Relaxed structures from a DFT study of these cases:
- HfCl4 adsorbed on hydroxylated monoclinic HfO2(-111), with 2.3 terminal OH and 2.3 bridging OH per nm²
- the reaction HfCl4 → HfCl3* + Cl* on hydroxylated monoclinic HfO2(-111), with 2.3 terminal OH and 2.3 bridging OH per nm²
- the reaction O-H* + HfCl4 → O-HfCl3* + HCl on hydroxylated monoclinic HfO2(-111), with 2.3 terminal OH and 2.3 bridging OH per nm²

They can include metastable forms and reference structures, such as a clean host or a free molecule. Learned potentials proposed many of the starting structures, and made any amorphous part.

A slab (H12Hf36O78), relaxed in r2SCAN+rVV10 with the first 45 atoms held:
126
Lattice="11.8704 0 0 -4.9449 11.0328 0 0 0 30" pbc="T T F"
H 5.751 0.775 6.004
H 0.148 4.439 6
H 6.411 8.122 6.001
O 6.536 0.742 6.556
O 0.933 4.409 6.553
O 7.196 8.091 6.554
H 7.313 2.317 6.789
H 1.708 5.995 6.787
H -3.897 9.674 6.787
O 7.827 3.063 7.194
O 2.221 6.74 7.193
O -3.384 10.418 7.194
O 10.59 0.437 7.717
O 4.985 4.115 7.717
O -0.62 7.793 7.717
O 4.18 0.523 7.891
O -1.425 4.201 7.891
O 4.84 7.878 7.891
O 1.743 1.992 8.309
Hf 9.5 2.307 8.263
O 8.008 5.67 8.308
Hf 3.895 5.984 8.263
O 2.403 9.348 8.307
Hf -1.71 9.662 8.263
Hf 6.26 0.164 8.485
O 8.253 0.694 8.528
Hf 3.756 2.563 8.468
Hf 0.655 3.841 8.484
O 2.648 4.372 8.528
Hf -1.849 6.241 8.467
Hf 6.92 7.519 8.484
O -2.957 8.05 8.527
Hf 4.416 9.918 8.467
Hf 0.508 0.409 8.787
Hf 6.774 4.087 8.787
Hf 1.168 7.764 8.787
O 5.817 2.116 9.188
O 0.213 5.793 9.187
O 6.478 9.47 9.187
O -0.556 2.245 9.378
O 5.71 5.923 9.378
O 0.104 9.6 9.378
O 8.502 3.201 9.728
O 2.897 6.879 9.728
O -2.708 10.556 9.728
O 3.703 2.774 10.434
O -1.905 6.462 10.437
O 4.362 10.129 10.432
O 6.616 0.146 10.788
O 1.011 3.83 10.784
O 7.278 7.5 10.787
O 0.203 0.301 10.943
O 6.476 3.981 10.94
O 0.864 7.656 10.939
Hf 5.492 1.976 11.295
Hf -0.118 5.659 11.295
Hf 6.156 9.328 11.293
Hf -0.262 2.281 11.545
Hf 6 5.959 11.543
O 4.224 0.414 11.607
O -1.386 4.092 11.591
O 4.883 7.764 11.594
Hf 0.391 9.634 11.552
O 9.634 1.674 11.704
Hf 8.515 3.491 11.748
O 4.027 5.361 11.688
O -1.582 9.037 11.69
Hf 2.906 7.173 11.751
Hf -2.702 10.848 11.754
Hf 8.361 0.11 11.988
Hf 2.757 3.802 11.983
Hf -2.854 7.484 12.007
O 1.779 1.799 12.351
O 8.043 5.473 12.357
O 2.428 9.144 12.36
O 7.238 1.951 12.503
O 1.63 5.633 12.503
O -3.974 9.304 12.495
O 4.56 3.008 12.845
O -1.068 6.673 12.855
O 5.182 10.293 12.856
O -0.254 2.606 13.56
O 6.021 6.275 13.575
O 0.393 9.917 13.582
O 8.805 3.532 13.918
O 3.22 7.195 13.921
O -2.381 10.885 13.925
O 2.446 3.675 14.081
O -3.193 7.346 14.131
O 3.088 11.019 14.087
Hf 1.481 1.697 14.499
Hf 7.766 5.364 14.491
Hf 2.133 9.039 14.513
O 0.205 0.141 14.795
O 5.605 1.395 14.753
Hf 7.6 1.928 14.804
Hf 4.504 3.21 14.807
O 0.009 5.072 14.769
Hf 1.996 5.606 14.817
Hf -1.102 6.885 14.817
Hf 5.16 10.57 14.81
O 6.303 8.751 14.905
Hf -3.587 9.343 14.857
Hf -1.246 3.471 15.039
O 6.521 3.78 15.025
Hf 5.008 7.161 15.035
O 0.921 7.448 14.997
Hf -0.594 10.824 15.056
O 9.673 1.569 15.395
O 4.079 5.255 15.437
O -1.499 8.878 15.366
O 3.276 1.679 15.565
O -2.336 5.323 15.579
O 3.917 9.014 15.567
O 0.423 2.699 16.096
O 6.644 6.303 16.135
O 1.089 10.069 16.11
H 0.941 3.44 16.509
H 1.606 10.816 16.51
O 7.323 1.356 16.739
O 1.715 5.004 16.741
H 6.407 5.593 16.741
O -3.618 9.725 16.799
H 8.119 1.303 17.275
H 2.504 4.96 17.287
H -2.962 9.333 17.378

A slab (Cl3H11Hf37O78), relaxed in r2SCAN+rVV10 with the first 45 atoms held:
129
Lattice="11.8704 0 0 -4.9449 11.0328 0 0 0 30" pbc="T T F"
H 5.751 0.775 6.004
H 0.148 4.439 6
H 6.411 8.122 6.001
O 6.536 0.742 6.556
O 0.933 4.409 6.553
O 7.196 8.091 6.554
H 7.313 2.317 6.789
H 1.708 5.995 6.787
H -3.897 9.674 6.787
O 7.827 3.063 7.194
O 2.221 6.74 7.193
O -3.384 10.418 7.194
O 10.59 0.437 7.717
O 4.985 4.115 7.717
O -0.62 7.793 7.717
O 4.18 0.523 7.891
O -1.425 4.201 7.891
O 4.84 7.878 7.891
O 1.743 1.992 8.309
Hf 9.5 2.307 8.263
O 8.008 5.67 8.308
Hf 3.895 5.984 8.263
O 2.403 9.348 8.307
Hf -1.71 9.662 8.263
Hf 6.26 0.164 8.485
O 8.253 0.694 8.528
Hf 3.756 2.563 8.468
Hf 0.655 3.841 8.484
O 2.648 4.372 8.528
Hf -1.849 6.241 8.467
Hf 6.92 7.519 8.484
O -2.957 8.05 8.527
Hf 4.416 9.918 8.467
Hf 0.508 0.409 8.787
Hf 6.774 4.087 8.787
Hf 1.168 7.764 8.787
O 5.817 2.116 9.188
O 0.213 5.793 9.187
O 6.478 9.47 9.187
O -0.556 2.245 9.378
O 5.71 5.923 9.378
O 0.104 9.6 9.378
O 8.502 3.201 9.728
O 2.897 6.879 9.728
O -2.708 10.556 9.728
O 3.708 2.783 10.429
O -1.911 6.454 10.432
O 4.369 10.129 10.445
O 6.63 0.15 10.795
O 1.007 3.823 10.773
O 7.271 7.51 10.801
O 0.203 0.292 10.945
O 6.476 3.99 10.942
O 0.861 7.658 10.937
Hf 5.501 1.979 11.292
Hf -0.118 5.651 11.289
Hf 6.142 9.341 11.318
Hf -0.264 2.276 11.544
Hf 0.395 9.644 11.535
O 4.217 0.42 11.565
O -1.384 4.088 11.598
Hf 5.996 5.969 11.578
O 4.879 7.763 11.618
O 9.635 1.67 11.7
Hf 8.512 3.49 11.745
O 4.032 5.361 11.702
Hf 2.9 7.167 11.745
O -1.586 9.041 11.69
Hf -2.697 10.856 11.744
Hf 8.379 0.109 12.018
Hf 2.755 3.796 11.973
Hf -2.849 7.478 11.988
O 1.772 1.798 12.332
O 8.039 5.477 12.357
O 2.433 9.141 12.352
O 7.24 1.965 12.5
O 1.625 5.619 12.478
O -3.977 9.3 12.537
O 4.552 2.997 12.838
O -1.072 6.669 12.841
O 5.219 10.279 12.924
O 0.412 9.989 13.543
O -0.268 2.565 13.564
O 6.038 6.301 13.639
O 8.806 3.548 13.91
O 3.168 7.154 13.91
O -2.361 10.918 13.901
O 8.03 0.032 14.089
O 2.418 3.646 14.063
O -3.19 7.341 14.116
Hf 1.475 1.692 14.489
Hf 7.777 5.364 14.481
Hf 2.098 9.049 14.477
O 5.617 1.421 14.747
O -0.003 5.061 14.707
O 0.252 0.082 14.84
Hf 7.598 1.953 14.814
Hf 4.493 3.205 14.797
Hf 1.965 5.579 14.801
Hf -1.096 6.886 14.801
Hf -3.503 9.326 14.778
Hf 5.149 10.638 14.926
Hf -1.247 3.48 15.036
O 6.522 3.817 15.046
O 0.904 7.443 14.974
Hf -0.57 10.86 15.045
Hf 4.862 7.108 15.081
O -1.456 8.916 15.226
O 4.071 5.196 15.326
O 6.336 8.671 15.258
O 9.671 1.609 15.381
O 3.907 9.034 15.36
O 3.272 1.672 15.564
O -2.322 5.328 15.571
O 0.423 2.698 16.083
O 1.091 10.076 16.083
O 6.83 6.396 16.253
H 0.944 3.415 16.528
H 1.616 10.811 16.5
O 7.338 1.331 16.726
O 1.709 5.01 16.715
O -3.512 9.22 16.781
H 6.635 5.711 16.909
H 8.102 1.256 17.304
H 2.432 5.102 17.342
Hf 6.781 8.383 17.358
Cl 4.382 7.227 17.613
Cl 5.56 10.511 17.661
Cl 7.476 7.348 19.365

A slab (Cl4H12Hf37O78), relaxed in r2SCAN+rVV10 with the first 45 atoms held:
131
Lattice="11.8704 0 0 -4.9449 11.0328 0 0 0 30" pbc="T T F"
H 5.751 0.775 6.004
H 0.148 4.439 6
H 6.411 8.122 6.001
O 6.536 0.742 6.556
O 0.933 4.409 6.553
O 7.196 8.091 6.554
H 7.313 2.317 6.789
H 1.708 5.995 6.787
H -3.897 9.674 6.787
O 7.827 3.063 7.194
O 2.221 6.74 7.193
O -3.384 10.418 7.194
O 10.59 0.437 7.717
O 4.985 4.115 7.717
O -0.62 7.793 7.717
O 4.18 0.523 7.891
O -1.425 4.201 7.891
O 4.84 7.878 7.891
O 1.743 1.992 8.309
Hf 9.5 2.307 8.263
O 8.008 5.67 8.308
Hf 3.895 5.984 8.263
O 2.403 9.348 8.307
Hf -1.71 9.662 8.263
Hf 6.26 0.164 8.485
O 8.253 0.694 8.528
Hf 3.756 2.563 8.468
Hf 0.655 3.841 8.484
O 2.648 4.372 8.528
Hf -1.849 6.241 8.467
Hf 6.92 7.519 8.484
O -2.957 8.05 8.527
Hf 4.416 9.918 8.467
Hf 0.508 0.409 8.787
Hf 6.774 4.087 8.787
Hf 1.168 7.764 8.787
O 5.817 2.116 9.188
O 0.213 5.793 9.187
O 6.478 9.47 9.187
O -0.556 2.245 9.378
O 5.71 5.923 9.378
O 0.104 9.6 9.378
O 8.502 3.201 9.728
O 2.897 6.879 9.728
O -2.708 10.556 9.728
O 3.705 2.775 10.437
O -1.897 6.47 10.428
O 4.363 10.135 10.428
O 6.614 0.164 10.805
O 1.02 3.808 10.797
O 7.285 7.527 10.781
O 6.467 3.976 10.946
O 0.856 7.663 10.942
O 0.209 0.301 10.953
Hf 5.493 1.985 11.292
Hf -0.104 5.65 11.285
Hf 6.157 9.331 11.275
O -1.384 4.086 11.532
Hf 5.993 5.973 11.534
O 4.873 7.764 11.546
O 4.22 0.413 11.59
Hf -0.28 2.285 11.596
Hf 0.387 9.648 11.59
O 9.623 1.668 11.699
Hf 8.524 3.51 11.729
O 4.036 5.348 11.718
O -1.577 9.039 11.714
Hf 2.898 7.168 11.75
Hf -2.689 10.853 11.763
Hf 8.357 0.11 11.99
Hf 2.748 3.799 11.997
Hf -2.84 7.478 11.977
O 8.039 5.501 12.309
O 2.41 9.149 12.336
O 1.776 1.777 12.385
O 1.624 5.633 12.485
O -3.979 9.326 12.536
O 7.241 1.961 12.551
O -1.069 6.621 12.844
O 5.171 10.257 12.833
O 4.529 2.922 12.861
O 6.052 6.375 13.549
O -0.272 2.633 13.611
O 0.376 9.983 13.649
O 8.898 3.568 13.813
O 3.229 7.2 13.905
O -2.31 10.828 14.002
O 2.414 3.706 14.083
O -3.126 7.407 14.081
O 3.053 11.007 14.083
Hf 7.772 5.389 14.432
Hf 1.453 1.719 14.495
Hf 2.154 9.032 14.475
Hf 7.715 2.024 14.727
O 6.527 3.814 14.72
O 0.236 0.11 14.832
Hf 4.523 3.276 14.796
Hf 1.998 5.62 14.845
Hf -1.073 6.84 14.808
Hf -3.599 9.335 14.775
Hf 5.153 10.517 14.771
O -0.01 5.054 14.918
O 0.897 7.45 14.877
O 6.342 8.747 14.951
O 5.752 1.473 15.126
Hf 5.017 7.135 15.058
O 9.726 1.431 15.17
Hf -1.369 3.46 15.189
Hf -0.51 10.972 15.214
O 4.127 5.235 15.317
O 3.285 1.749 15.46
O -2.356 5.382 15.499
O 3.942 8.968 15.552
O -1.649 8.781 15.76
O 0.401 2.638 16.148
O 6.676 6.247 16.067
O 1.184 9.958 16.076
O 8.604 3.055 16.42
H 0.928 3.27 16.663
O 1.969 5.431 16.81
H 7.196 6.547 16.834
H 8.185 3.789 16.883
H 1.108 9.499 16.926
O -3.697 9.567 16.902
H 1.279 5.785 17.38
H -4.42 9.963 17.396
Cl 4.009 0.072 17.758
Hf -2.013 8.815 17.879
Cl 8.837 6.657 18.21
Cl 0.175 7.8 18.221
Cl -2.834 9.595 19.956
